Relaxed point defects in AuK3O2 (Ibam)

Each is one defect in a periodic cell, named by the atoms that it adds and removes. Nearby atoms may have rearranged, and its site needn't be the most stable one. Unless it was free, the lattice is the bulk crystal's, which may come from another functional.

One O vacancy (Au10K30O19, charge +2), loosely relaxed in r2SCAN:
59
Lattice="8.95 -5.8579 3.5006 8.95 5.8579 3.5006 -2.9833 -5.8579 10.5018" pbc="T T T"
K 3.223 -0.05 1.872
O 1.525 -1.356 3.393
O 7.493 -1.527 3.596
Au 6.046 -0.053 3.606
O 4.596 1.391 3.59
O 7.271 4.33 3.593
K 9.01 -3.093 5.103
K -0.001 -2.655 5.091
K 8.963 3.187 5.131
K 5.954 -5.794 5.243
K 2.992 -3.02 5.291
K 3 0.032 5.328
K 11.88 2.692 5.251
K 5.963 -2.693 5.407
K 8.918 0.034 5.378
K 5.961 2.759 5.355
K 12.083 -2.702 5.627
Au 9.061 -5.739 6.879
O 7.593 -4.316 6.881
Au 3.046 -5.804 7.011
O 1.581 -4.364 7.034
O 13.355 1.498 7.043
O 10.463 -1.41 7.12
Au 11.897 0.056 7.112
O 7.427 1.488 7.139
O 4.493 -1.369 7.193
Au 5.958 0.064 7.225
K 6.027 -5.789 8.672
K 8.978 -3.013 8.719
K 6.022 -2.774 8.736
K 9.018 0.091 8.783
K 3.026 -3.12 8.864
K 11.923 -2.742 8.897
O 7.447 -7.243 10.425
O 1.522 -7.34 10.527
Au 3.017 -5.923 10.518
Au 8.896 -5.78 10.464
O 4.495 -4.51 10.508
O 10.382 -4.375 10.525
O 7.458 -1.362 10.481
O 13.44 -1.393 10.522
Au 6.04 0.091 10.481
K 9.077 -8.542 11.927
K 6.138 -3.128 11.989
K 5.971 -8.879 12.118
K 9.138 -0.077 12.15
K 5.905 -5.971 12.308
K 11.823 -5.864 12.297
K 3.066 -3.185 12.283
K 14.917 -2.952 12.26
K 11.99 -2.749 12.264
K 2.952 -8.64 12.394
K 9.042 -3.163 12.408
Au 5.442 -0.403 12.956
O 10.196 -7.5 14.009
Au 8.761 -6.024 13.994
O 7.41 -4.49 13.997
O 13.471 -4.403 13.995
K 11.5 -5.84 15.636

One O vacancy (Au10K30O19, charge +1, atomic moments summing to 0.6 μB), loosely relaxed in r2SCAN:
59
Lattice="8.95 -5.8579 3.5006 8.95 5.8579 3.5006 -2.9833 -5.8579 10.5018" pbc="T T T"
K 3.083 -0.036 1.791
O 1.497 -1.406 3.417
O 7.373 4.348 3.439
O 7.482 -1.468 3.525
Au 6.014 -0.022 3.52
O 4.535 1.41 3.497
K -0.027 -2.717 5.101
K 5.971 -5.854 5.246
K 8.966 -3.073 5.176
K 5.948 2.758 5.25
K 8.944 3.135 5.176
K 2.973 -3.054 5.272
K 5.958 -2.752 5.3
K 2.995 0.002 5.261
K 8.945 0.019 5.31
K 11.915 2.698 5.254
K 12.032 -2.678 5.514
Au 9.01 -5.797 6.914
O 7.546 -4.36 6.918
Au 2.999 -5.853 6.986
O 1.533 -4.406 6.997
Au 5.953 0.027 7.022
O 7.417 1.469 7.006
O 4.496 -1.42 7.053
O 10.44 -1.432 7.103
Au 11.901 0.019 7.098
O 13.374 1.446 7.051
K 5.998 -5.82 8.693
K 8.961 -3.077 8.729
K 3.043 -3.133 8.751
K 6.005 -2.691 8.798
K 8.907 0.033 8.789
K 11.915 -2.782 8.861
O 7.475 -7.283 10.43
O 1.526 -7.303 10.531
Au 3.016 -5.882 10.51
Au 8.944 -5.84 10.458
O 4.488 -4.446 10.488
O 10.416 -4.417 10.504
O 13.409 -1.435 10.515
O 7.44 -1.409 10.606
Au 5.973 0.033 10.639
K 9.057 -8.569 12.012
K 5.961 -8.833 12.154
K 5.97 -5.853 12.245
K 2.999 -3.149 12.199
K 5.969 -2.843 12.232
K 9.073 -0.049 12.202
K 2.959 -8.647 12.333
K 11.915 -5.868 12.29
K 8.954 -3.141 12.281
K 14.891 -3.105 12.259
K 11.942 -2.752 12.288
Au 5.864 -0.022 13.792
O 10.316 -7.423 13.998
Au 8.873 -5.958 13.996
O 7.468 -4.464 14.001
O 13.433 -4.404 14.085
K 11.806 -5.879 15.731

One K vacancy (Au10K29O20, charge -1), loosely relaxed in r2SCAN:
59
Lattice="8.95 -5.8579 3.5006 8.95 5.8579 3.5006 -2.9833 -5.8579 10.5018" pbc="T T T"
K 2.969 0.032 1.724
O 7.396 -1.301 3.308
O 1.523 -1.464 3.443
Au 5.893 0.055 3.467
Au 8.922 5.829 3.524
O 4.401 1.468 3.552
O 7.427 4.396 3.555
K 0.134 -2.755 5.231
K 11.345 -2.758 5.208
K 8.953 -0.173 5.247
K 5.98 2.76 5.246
K 11.925 2.759 5.248
K 8.952 3.029 5.249
K 5.984 -5.825 5.274
K 3.249 -3.087 5.276
K 6.554 -2.76 5.284
K 2.986 -0.032 5.252
O 13.502 1.465 6.945
Au 3.015 -5.851 7.008
Au 8.979 -5.89 6.983
O 1.572 -4.38 6.984
O 4.584 -1.479 6.996
Au 6.009 -0.01 7.018
Au 11.996 0.059 7.016
O 7.471 1.435 6.987
O 7.492 -4.5 7.091
O 10.503 -1.306 7.186
K 9.011 -3.089 8.613
K 2.987 -3.062 8.748
K 5.95 -5.88 8.785
K 6 -2.81 8.769
K 11.971 -2.761 8.763
K 8.924 0.041 8.814
O 1.495 -7.311 10.47
O 7.518 -7.319 10.465
Au 2.95 -5.852 10.493
Au 8.974 -5.864 10.484
O 4.392 -4.382 10.516
O 10.424 -4.403 10.492
O 7.398 -1.463 10.529
O 13.421 -1.452 10.529
Au 5.943 -0.005 10.523
K 8.921 -8.66 12.228
K 2.948 -8.617 12.231
K 11.934 -5.866 12.249
K 5.994 -5.821 12.181
K 2.718 -3.09 12.22
K 8.886 -3.112 12.217
K 11.93 -2.777 12.247
K 8.965 -0.029 12.217
K 14.978 -3.113 12.28
K 5.836 -2.755 12.272
K 5.907 -8.942 12.378
O 7.428 -10.356 13.904
O 10.335 -7.335 14.003
Au 8.904 -5.869 13.985
O 7.448 -4.42 14.007
O 13.442 -4.403 14.002
K 11.932 -5.892 15.745

One Au vacancy (Au9K30O20, charge -1), relaxed in r2SCAN:
59
Lattice="8.95 -5.8579 3.5006 8.95 5.8579 3.5006 -2.9833 -5.8579 10.5018" pbc="T T T"
K 2.94 0.091 1.659
O 7.474 -1.577 3.491
O 1.451 -1.449 3.48
Au 5.946 -0.195 3.518
O 7.039 3.995 3.528
O 4.452 1.204 3.55
K 9.054 -3.252 5.09
K 0.018 -2.801 5.221
K 12.026 -2.524 5.212
K 8.858 3.197 5.151
K 3.047 -3.077 5.287
K 6.032 -2.841 5.343
K 2.966 -0.063 5.278
K 8.943 -0.003 5.253
K 5.892 2.526 5.304
K 11.926 2.843 5.32
Au 2.984 -5.859 7.001
Au 8.946 -5.871 6.997
O 1.564 -4.374 6.997
O 7.49 -4.437 6.952
O 10.45 -1.38 7.031
Au 11.917 0.066 7.035
O 13.423 1.46 7.032
O 4.517 -1.518 7.102
Au 5.994 -0.087 7.122
O 7.444 1.367 7.117
K 8.952 -3.024 8.615
K 5.935 -5.867 8.672
K 11.955 -2.772 8.671
K 14.907 -0.146 8.691
K 0.012 -5.718 8.81
K 2.969 -3.091 8.829
K 8.986 0.005 8.831
K 5.973 -2.838 8.884
O 7.477 -7.23 10.384
Au 8.928 -5.777 10.378
O 10.404 -4.345 10.398
O 1.499 -7.322 10.469
Au 3.006 -5.928 10.466
O 4.472 -4.481 10.472
O 13.355 -1.487 10.505
Au 5.974 0.008 10.504
O 7.431 -1.425 10.55
K 2.997 -8.706 12.181
K 9.032 -8.39 12.196
K 5.978 -5.858 12.25
K 11.954 -5.8 12.222
K 8.888 -3.023 12.158
K 11.872 -2.786 12.214
K 6.065 -9.055 12.344
K 2.89 -3.337 12.286
K 14.901 -3.061 12.278
K 5.862 -2.615 12.406
O 7.88 -9.858 13.97
O 10.469 -7.067 13.951
Au 8.975 -5.668 13.983
O 13.469 -4.414 14.019
O 7.448 -4.285 14.009
K 11.981 -5.953 15.841

One interstitial O atom (Au10K30O21, charge -2), loosely relaxed in r2SCAN:
61
Lattice="8.95 -5.8579 3.5006 8.95 5.8579 3.5006 -2.9833 -5.8579 10.5018" pbc="T T T"
K 2.854 -0.12 1.624
Au 8.811 -5.693 3.516
O 7.323 4.525 3.528
O 7.405 -1.374 3.574
Au 5.94 0.053 3.562
O 4.484 1.494 3.556
O 1.405 -1.367 3.672
K 11.902 2.675 5.086
K 2.944 -3.029 5.222
K 8.986 3.3 5.189
K 5.969 -5.774 5.266
K 8.937 -3.028 5.268
K 11.951 -2.89 5.309
K -0.056 -2.788 5.255
K 5.965 -2.745 5.285
K 2.985 0.041 5.261
K 8.915 0.047 5.341
K 6.015 2.834 5.26
O 1.527 -4.412 6.972
O 10.469 -1.456 7.044
O 4.465 -1.429 6.993
Au 5.916 0.038 7.032
Au 11.92 0.004 7.038
O 13.357 1.469 7.034
Au 8.919 -5.771 7.109
O 7.463 -4.312 7.084
O 7.372 1.481 7.074
K 5.993 -5.831 8.764
K 3 -3.159 8.761
K 11.951 -2.766 8.752
K 5.946 -2.736 8.759
K 8.966 0.043 8.754
K 8.939 -3.025 8.866
O 7.412 -1.331 10.35
Au 5.942 0.092 10.42
O 7.486 -7.311 10.507
Au 3.191 -5.856 10.526
Au 8.962 -5.879 10.515
O 10.417 -4.423 10.531
O 4.593 -4.341 10.49
O 13.412 -1.428 10.492
Au 11.939 0.011 10.479
O 1.788 -7.293 10.557
K 8.937 -8.759 12.233
K 11.875 -2.772 12.202
K 5.907 -8.893 12.255
K 11.91 -5.898 12.275
K 5.984 -5.821 12.278
K 3.057 -3.125 12.276
K 14.851 -3.007 12.266
K 5.986 -2.508 12.289
K 2.963 -8.635 12.394
K 8.845 -0.137 12.413
K 8.879 -3.239 12.477
O 7.369 -10.119 14.002
O 10.588 -7.553 14.009
Au 9.071 -6.165 14.043
O 13.389 -4.36 13.952
O 7.588 -1.678 14.011
O 7.569 -4.853 14.082
K 11.92 -5.837 15.755

One interstitial O atom (Au10K30O21, charge -1, atomic moments summing to 0.8 μB), loosely relaxed in r2SCAN:
61
Lattice="8.95 -5.8579 3.5006 8.95 5.8579 3.5006 -2.9833 -5.8579 10.5018" pbc="T T T"
K 2.95 -0.056 1.703
Au 8.904 -5.788 3.519
Au 5.949 0.016 3.542
O 4.492 1.464 3.542
O 7.416 4.471 3.526
O 1.428 -1.399 3.625
O 7.414 -1.422 3.558
K 11.897 2.757 5.138
K 2.959 -3.053 5.223
K 5.961 -5.806 5.261
K 8.949 -3.052 5.27
K -0.032 -2.764 5.287
K 11.945 -2.837 5.305
K 5.954 -2.74 5.294
K 2.968 0.037 5.282
K 8.921 0.02 5.316
K 5.982 2.803 5.263
K 8.959 3.175 5.257
Au 2.991 -5.843 6.991
O 1.525 -4.407 6.991
O 7.471 -4.353 7.036
O 4.471 -1.417 7.013
O 10.471 -1.447 7.026
Au 5.928 0.04 7.029
Au 11.925 0.013 7.006
O 13.375 1.469 6.997
Au 8.937 -5.802 7.065
O 7.393 1.481 7.055
K 5.951 -2.747 8.748
K 5.988 -5.842 8.765
K 2.992 -3.123 8.762
K 8.933 -3.054 8.833
K 11.933 -2.752 8.759
K 8.962 0.032 8.75
O 7.42 -1.384 10.406
O 1.694 -7.313 10.526
O 7.476 -7.303 10.535
Au 3.117 -5.871 10.51
Au 8.938 -5.854 10.546
O 4.533 -4.373 10.494
O 13.413 -1.427 10.493
Au 5.956 0.05 10.464
O 10.391 -4.399 10.559
K 11.904 -2.779 12.207
K 5.943 -8.91 12.261
K 8.95 -8.696 12.254
K 2.975 -8.639 12.333
K 11.908 -5.877 12.292
K 5.965 -5.837 12.285
K 3.021 -3.134 12.266
K 14.874 -3.039 12.28
K 5.977 -2.656 12.254
K 8.926 -0.068 12.332
K 8.902 -3.125 12.436
O 7.407 -10.194 14.01
O 10.514 -7.461 14.027
Au 9.014 -6.045 14.042
O 13.42 -4.384 14.002
O 7.463 -1.498 14.019
O 7.534 -4.676 14.063
K 11.922 -5.861 15.755

One interstitial K atom (Au10K31O20, charge +1), loosely relaxed in r2SCAN:
61
Lattice="8.95 -5.8579 3.5006 8.95 5.8579 3.5006 -2.9833 -5.8579 10.5018" pbc="T T T"
K 3.057 -0.055 1.742
K 6.966 -4.222 3.483
O 7.383 -1.616 3.55
O 1.483 -1.452 3.479
O 4.54 1.343 3.55
O 7.553 4.471 3.507
Au 5.957 -0.127 3.562
K 3.021 -3.125 5.115
K 12.025 -2.817 5.201
K -0.01 -2.716 5.241
K 11.956 2.684 5.229
K 9.137 -3.069 5.313
K 2.927 -0.024 5.299
K 8.91 -0.011 5.282
K 5.969 2.676 5.283
K 8.953 3.069 5.263
K 5.99 -2.577 5.665
O 7.487 -4.433 6.809
Au 8.966 -5.873 6.91
O 1.572 -4.361 6.913
O 13.444 1.306 6.949
Au 2.99 -5.836 6.991
O 10.464 -1.498 6.985
Au 11.936 -0.085 6.973
O 7.432 1.495 7.089
O 4.442 -1.306 7.193
Au 5.931 0.106 7.159
K 5.996 -5.813 8.717
K 8.893 -3.127 8.701
K 2.979 -3.013 8.691
K 11.911 -2.797 8.758
K 8.964 0.004 8.762
K 5.911 -2.704 8.905
K 14.8 -0.184 8.897
O 1.489 -7.203 10.301
Au 2.967 -5.771 10.342
O 4.456 -4.366 10.441
O 7.439 -7.261 10.509
Au 8.891 -5.81 10.51
O 10.353 -4.372 10.496
O 7.402 -1.386 10.514
O 13.361 -1.476 10.557
Au 5.932 0.045 10.601
K 3.002 -8.379 11.908
K 9.019 -8.641 12.13
K 11.852 -2.773 12.129
K 6.145 -8.875 12.238
K 5.898 -5.843 12.249
K 8.97 0.055 12.153
K 11.858 -5.769 12.306
K 3.035 -3.248 12.316
K 8.888 -3.045 12.264
K 5.97 -2.75 12.265
K 14.862 -3.052 12.363
O 10.331 -7.333 13.889
Au 8.861 -5.895 13.948
O 7.564 -10.292 14.007
O 7.417 -4.439 14.009
Au 6.225 -0.128 14.012
O 13.41 -4.373 14.234
K 11.796 -6.075 15.574

One interstitial Au atom (Au11K30O20, charge +1), loosely relaxed in r2SCAN:
61
Lattice="8.95 -5.8579 3.5006 8.95 5.8579 3.5006 -2.9833 -5.8579 10.5018" pbc="T T T"
K 3.015 0.021 1.799
O 7.428 -1.446 3.539
Au 5.98 0.021 3.503
O 4.532 1.482 3.453
Au 9.012 -5.786 3.626
O 1.589 -1.495 3.563
O 7.477 4.504 3.718
K 11.914 -2.747 5.117
K 3.081 -3.192 5.189
K 6.069 -2.918 5.22
K 3.099 -0.011 5.221
K 8.949 -0.013 5.202
K 5.949 2.697 5.215
K 11.911 2.783 5.152
K 0.064 -2.768 5.306
K 8.98 3.086 5.349
K 8.989 -3.101 5.403
K 6.368 -6.186 6.227
O 13.445 1.356 6.756
O 1.544 -4.438 6.939
O 4.641 -1.538 6.871
Au 11.905 -0.064 6.882
Au 6.068 -0.047 6.91
O 7.477 1.454 6.942
O 10.459 -1.447 6.979
Au 14.939 0.002 6.974
Au 9.17 -5.831 7.221
O 7.701 -4.373 7.307
K 2.964 -3.111 8.716
K 11.972 -2.753 8.714
K 8.94 0.02 8.715
K 0.029 -5.878 8.776
K 6.018 -2.735 8.765
K 9.042 -2.981 8.942
K 5.868 -5.798 9.085
O 1.495 -7.31 10.543
O 7.474 -7.28 10.498
Au 8.976 -5.864 10.516
O 10.474 -4.444 10.535
Au 6.008 0.041 10.481
Au 11.925 -0.036 10.535
Au 2.908 -5.806 10.573
O 4.337 -4.321 10.597
O 13.328 -1.519 10.642
O 7.431 -1.424 10.561
K 12.1 -5.927 11.929
K 8.896 -8.744 12.094
K 8.907 -3.089 12.206
K 14.977 -3.067 12.179
K 2.903 -2.912 12.234
K 5.96 -8.955 12.295
K 3.035 -8.508 12.284
K 5.872 -5.837 12.271
K 11.908 -2.79 12.316
K 5.887 -2.673 12.305
O 10.231 -7.334 13.719
Au 8.738 -5.894 13.786
O 7.376 -4.364 13.939
O 13.561 -4.334 13.863
O 7.47 -10.259 14.037
K 11.487 -5.421 14.736

O in place of one K atom (Au10K29O21, charge -1), relaxed in r2SCAN:
60
Lattice="8.95 -5.8579 3.5006 8.95 5.8579 3.5006 -2.9833 -5.8579 10.5018" pbc="T T T"
K 3.079 0.094 1.694
O 7.544 -1.301 3.202
Au 6.054 0.096 3.37
O 1.711 -1.582 3.475
O 4.523 1.413 3.605
O 7.489 4.449 3.604
K 6.1 -2.53 4.946
K 3.168 -3.13 5.228
K 8.993 -0.132 5.216
K 6.062 2.829 5.2
K 12.033 2.761 5.202
K 9.044 3.007 5.215
K 6.148 -5.679 5.329
K 0.134 -2.859 5.324
K 3.09 -0.005 5.286
K 9.907 -3.167 5.378
O 7.587 -3.627 6.582
O 13.577 1.485 6.924
Au 3.071 -5.844 6.978
O 1.599 -4.414 6.954
O 4.581 -1.419 6.957
Au 6.037 0.028 6.968
Au 12.089 0.045 6.974
O 7.526 1.447 6.965
Au 9.207 -6.085 7.148
O 10.597 -1.318 7.102
O 7.651 -4.815 7.473
K 6.032 -2.787 8.631
K 12.064 -2.745 8.644
K 3.017 -3.008 8.684
K 9.04 -3.025 8.748
K 8.991 -0.004 8.712
K 5.831 -5.925 8.935
O 1.519 -7.304 10.434
Au 6.002 0.007 10.444
O 7.564 -7.333 10.476
Au 9.02 -5.877 10.479
Au 2.942 -5.817 10.472
O 10.449 -4.393 10.485
O 4.34 -4.323 10.513
O 7.418 -1.481 10.458
O 13.494 -1.418 10.495
K 3.057 -8.61 12.118
K 2.393 -3.019 12.149
K 9.012 -0.045 12.13
K 6.073 -5.753 12.179
K 12.012 -5.803 12.203
K 8.852 -3.113 12.234
K 14.997 -3.088 12.179
K 5.71 -2.724 12.189
K 11.926 -2.75 12.166
K 6.013 -8.925 12.255
K 8.973 -8.643 12.362
O 7.521 -10.399 13.796
O 10.489 -7.189 13.861
O 13.521 -4.372 13.945
Au 8.993 -5.824 13.978
O 7.475 -4.422 14.038
Au 6.018 -0.034 13.978
K 12.014 -5.872 15.736

O in place of one K atom (Au10K29O21, charge -3), loosely relaxed in r2SCAN:
60
Lattice="8.95 -5.8579 3.5006 8.95 5.8579 3.5006 -2.9833 -5.8579 10.5018" pbc="T T T"
K 3.103 -0.097 1.539
O 7.334 -1.618 3.57
Au 5.91 -0.155 3.59
O 4.502 1.324 3.634
O 7.506 4.226 3.613
O 1.416 -1.366 3.755
K 2.976 -3.097 5.021
K 11.961 -2.83 5.172
K 6.181 2.632 5.244
K 9.485 3.16 5.244
K 8.922 -3.11 5.34
K 5.931 -2.938 5.335
K 8.887 -0.002 5.262
K 0.003 -2.886 5.367
K 2.986 -0.037 5.369
O 1.64 -4.552 6.73
O 4.494 -1.52 7.021
O 10.406 -1.518 6.98
Au 11.921 -0.099 7.001
Au 17.778 -0.065 7.027
Au 8.907 -5.838 7.131
O 7.415 -4.416 7.081
Au 5.969 -0.095 7.062
O 7.451 1.338 7.131
O 13.444 1.256 7.112
K 11.997 -2.869 8.618
K 5.955 -6.006 8.746
K 2.871 -3.353 8.733
K 0.096 -5.745 8.778
K 5.891 -2.881 8.796
K 8.954 -0.123 8.757
K 14.989 -0.138 8.794
K 8.933 -3.143 8.862
O 1.587 -7.442 10.262
Au 12.025 -0.146 10.343
Au 3.133 -6.076 10.409
O 13.476 -1.625 10.406
O 7.463 -7.404 10.532
Au 8.91 -5.943 10.543
O 4.596 -4.553 10.454
O 1.327 -4.266 10.473
O 7.451 -1.548 10.505
Au 5.967 -0.133 10.486
O 10.367 -4.489 10.568
K 2.934 -3.364 12.143
K 5.652 -8.996 12.213
K 11.96 -2.925 12.155
K 5.887 -2.845 12.24
K 2.401 -8.747 12.272
K 5.881 -5.993 12.256
K 11.851 -6.019 12.301
K 14.898 -3.174 12.312
K 8.906 -3.065 12.365
K 8.798 -8.522 12.627
O 13.419 -4.604 13.932
O 7.216 -4.377 13.926
O 7.134 -10.249 13.966
Au 8.789 -5.653 14.127
O 10.317 -6.957 14.188
K 11.987 -5.956 15.858

O in place of one K atom (Au10K29O21, charge -2, atomic moments summing to 0.8 μB), relaxed in r2SCAN:
60
Lattice="8.95 -5.8579 3.5006 8.95 5.8579 3.5006 -2.9833 -5.8579 10.5018" pbc="T T T"
K 3.018 -0.17 1.637
O 7.301 -1.607 3.512
Au 5.889 -0.128 3.546
Au 8.875 5.777 3.53
O 4.492 1.36 3.604
O 7.523 4.241 3.583
O 1.422 -1.371 3.71
K 2.957 -3.131 5.025
K 11.943 -2.91 5.194
K 8.903 -0.048 5.233
K 6.161 2.647 5.24
K 8.907 -3.13 5.319
K 5.916 -2.917 5.313
K 9.445 3.075 5.257
K -0.007 -2.851 5.357
K 2.977 -0.031 5.357
O 1.598 -4.518 6.806
O 10.428 -1.552 6.96
O 4.488 -1.511 7.025
Au 5.973 -0.093 7.045
Au 11.932 -0.124 6.985
Au 8.894 -5.853 7.124
O 7.412 -4.421 7.073
O 13.437 1.243 7.1
O 7.462 1.334 7.085
K 0.019 -5.8 8.732
K 2.905 -3.233 8.701
K 11.999 -2.838 8.669
K 8.977 -0.113 8.731
K 5.957 -5.965 8.772
K 8.944 -3.151 8.848
K 5.916 -2.858 8.788
K 14.976 -0.138 8.796
O 1.569 -7.367 10.293
Au 3.008 -5.926 10.407
Au 11.996 -0.106 10.4
O 4.521 -4.501 10.475
O 1.431 -4.402 10.482
O 13.454 -1.575 10.478
O 7.438 -1.521 10.506
Au 5.961 -0.095 10.482
O 7.447 -7.401 10.568
Au 8.898 -5.938 10.582
O 10.36 -4.488 10.583
K 5.701 -9.009 12.247
K 2.937 -3.222 12.202
K 5.926 -2.852 12.242
K 11.944 -2.894 12.184
K 2.398 -8.734 12.291
K 5.871 -5.976 12.271
K 11.863 -5.976 12.3
K 14.913 -3.176 12.278
K 8.924 -3.098 12.39
K 8.856 -8.612 12.531
O 7.309 -4.454 13.933
O 13.417 -4.55 13.938
O 7.22 -10.276 13.991
O 10.367 -7.131 14.143
Au 8.851 -5.777 14.096
K 11.979 -5.93 15.826

O in place of one Au atom (Au9K30O21, charge -1), loosely relaxed in r2SCAN:
60
Lattice="8.95 -5.8579 3.5006 8.95 5.8579 3.5006 -2.9833 -5.8579 10.5018" pbc="T T T"
K 3.128 0.078 1.791
O 1.437 -1.396 3.382
O 6.943 4.058 3.359
O 7.495 -1.623 3.547
Au 6.017 -0.198 3.605
O 4.561 1.234 3.694
K 9.232 4.418 4.299
K -0.046 -2.831 4.935
K 9.103 -3.113 5.269
K 12.081 -2.397 5.334
K 2.972 -0.083 5.287
K 8.919 0.181 5.291
K 6.202 2.572 5.325
K 11.699 2.708 5.314
K 2.96 -3.079 5.373
K 5.991 -2.871 5.35
Au 8.932 -5.822 7.013
O 7.47 -4.392 6.982
O 1.51 -4.436 7.063
O 4.422 -1.59 7.096
O 10.422 -1.381 7.099
Au 11.855 0.086 7.13
O 13.337 1.495 7.073
Au 5.898 -0.154 7.159
O 7.352 1.251 7.266
K 5.939 -5.89 8.635
K 8.983 -3.029 8.684
K 12.081 -2.822 8.694
K 14.848 -0.138 8.67
K 5.962 -2.874 8.831
K -0.04 -5.788 8.855
K 2.933 -3.134 8.877
K 8.916 -0.035 8.933
O 7.519 -7.264 10.237
Au 8.96 -5.813 10.326
Au 2.981 -6.004 10.448
O 10.431 -4.374 10.415
O 1.453 -7.375 10.465
O 4.455 -4.578 10.47
O 13.361 -1.489 10.524
Au 11.907 -0.037 10.533
O 7.355 -1.5 10.613
Au 5.895 -0.071 10.569
O -1.848 -5.047 10.72
K 8.983 -8.472 11.988
K 8.882 -3.059 12.146
K 5.976 -6.081 12.188
K 11.918 -5.847 12.224
K 5.749 -2.944 12.217
K 11.871 -2.835 12.211
K 2.872 -8.696 12.254
K 2.84 -3.423 12.269
K 14.869 -3.115 12.395
K 5.892 -9.34 12.592
O 10.366 -7.192 13.848
Au 8.894 -5.769 13.871
O 7.394 -4.374 13.856
O 8.045 -9.742 14.042
O 13.403 -4.469 14.086
K 11.828 -5.957 15.754

K in place of one O atom (Au10K31O19, charge +1), relaxed in r2SCAN:
60
Lattice="8.95 -5.8579 3.5006 8.95 5.8579 3.5006 -2.9833 -5.8579 10.5018" pbc="T T T"
K 3.006 -0.344 2.051
O 4.459 1.348 3.42
O 7.364 4.28 3.411
O 7.436 -1.492 3.505
Au 5.953 -0.075 3.489
O 1.394 -1.476 3.603
K 8.986 -3.082 5.133
K -0.181 -2.751 5.073
K 8.911 3.213 5.121
K 5.903 2.74 5.166
K 5.919 -2.757 5.284
K 8.841 0 5.344
K 2.922 0.051 5.311
K 2.895 -3.023 5.356
K 11.843 2.54 5.353
K 12.068 -2.566 5.821
O 7.554 -4.326 6.904
Au 2.968 -5.807 7.025
Au 8.969 -5.799 6.999
O 4.376 -1.402 7.031
Au 5.831 0.052 7.007
O 7.302 1.484 6.987
O 13.393 1.482 7.13
O 1.468 -4.39 7.15
Au 11.897 0.086 7.234
O 10.407 -1.327 7.252
K 5.958 -5.776 8.624
K 5.972 -2.771 8.611
K 8.9 -2.98 8.728
K 15.028 -0.021 8.699
K 8.817 0.126 8.73
K 3.084 -3.074 8.777
K 11.857 -2.756 8.962
O 7.381 -7.17 10.31
O 7.271 -1.403 10.297
Au -2.682 -5.749 10.361
Au 8.846 -5.724 10.372
Au 5.825 0.046 10.42
O 1.502 -7.21 10.495
Au 3.132 -5.923 10.497
K 0.617 -4.356 10.45
O 4.538 -4.443 10.479
O 10.339 -4.328 10.533
O 13.375 -1.381 10.491
K 9.04 -8.366 11.749
K 8.97 -0.383 11.852
K 5.934 -8.886 12.104
K 14.78 -3.022 12.194
K 5.977 -2.683 12.158
K 2.916 -8.646 12.28
K 11.811 -5.858 12.307
K 5.959 -5.835 12.269
K 3.081 -3.187 12.296
K 11.876 -2.715 12.267
K 8.932 -3.319 12.48
O 10.234 -7.654 14.032
O 13.311 -4.364 13.998
Au 8.842 -6.138 14.083
O 7.479 -4.623 14.12
K 11.929 -5.903 15.814

K in place of one O atom (Au10K31O19, charge -1), relaxed in r2SCAN:
60
Lattice="8.95 -5.8579 3.5006 8.95 5.8579 3.5006 -2.9833 -5.8579 10.5018" pbc="T T T"
K 3.102 -0.352 2.038
O 7.433 -1.501 3.535
O 4.414 1.299 3.506
O 6.855 4.007 3.474
O 1.422 -1.446 3.58
Au 5.925 -0.119 3.562
K -0.147 -2.754 5.027
K 8.771 3.369 5.074
K 9.084 -2.961 5.214
K 11.791 2.609 5.232
K 2.933 -2.974 5.333
K 5.972 -2.795 5.335
K 2.929 0.043 5.331
K 8.861 0.084 5.306
K 5.798 2.612 5.316
K 12.343 -2.367 5.888
O 7.544 -4.322 6.884
Au 2.995 -5.818 7.006
Au 8.989 -5.774 6.973
O 1.524 -4.368 7.099
O 4.397 -1.458 7.086
Au 5.867 -0.018 7.098
O 7.323 1.431 7.09
O 13.377 1.57 7.079
O 10.41 -1.265 7.214
Au 11.855 0.204 7.217
K 5.975 -5.813 8.537
K 14.973 -0.05 8.645
K 8.9 -2.949 8.664
K 3.098 -3.095 8.766
K 5.974 -2.822 8.751
K 8.849 0.122 8.798
K 11.834 -2.727 8.893
O 7.415 -7.143 10.228
Au 8.866 -5.681 10.29
Au 3.125 -6.009 10.404
O 4.55 -4.535 10.376
O 7.333 -1.446 10.386
O 1.534 -7.324 10.456
Au -2.21 -5.67 10.472
O 10.361 -4.276 10.481
K 0.627 -4.192 10.478
O 13.364 -1.44 10.491
Au 5.881 0.02 10.455
K 9.113 -8.274 11.7
K 9.068 -0.342 11.894
K 5.929 -8.893 12.168
K 5.972 -5.837 12.227
K 11.865 -2.816 12.225
K 2.915 -8.679 12.292
K 11.823 -5.869 12.319
K 3.076 -3.445 12.255
K 8.809 -3.257 12.344
K 14.801 -3.028 12.278
K 5.849 -2.477 12.367
O 10.395 -7.555 13.992
Au 8.874 -6.104 14.035
O 7.459 -4.603 14.042
O 13.344 -4.412 14.008
K 11.913 -5.951 15.804
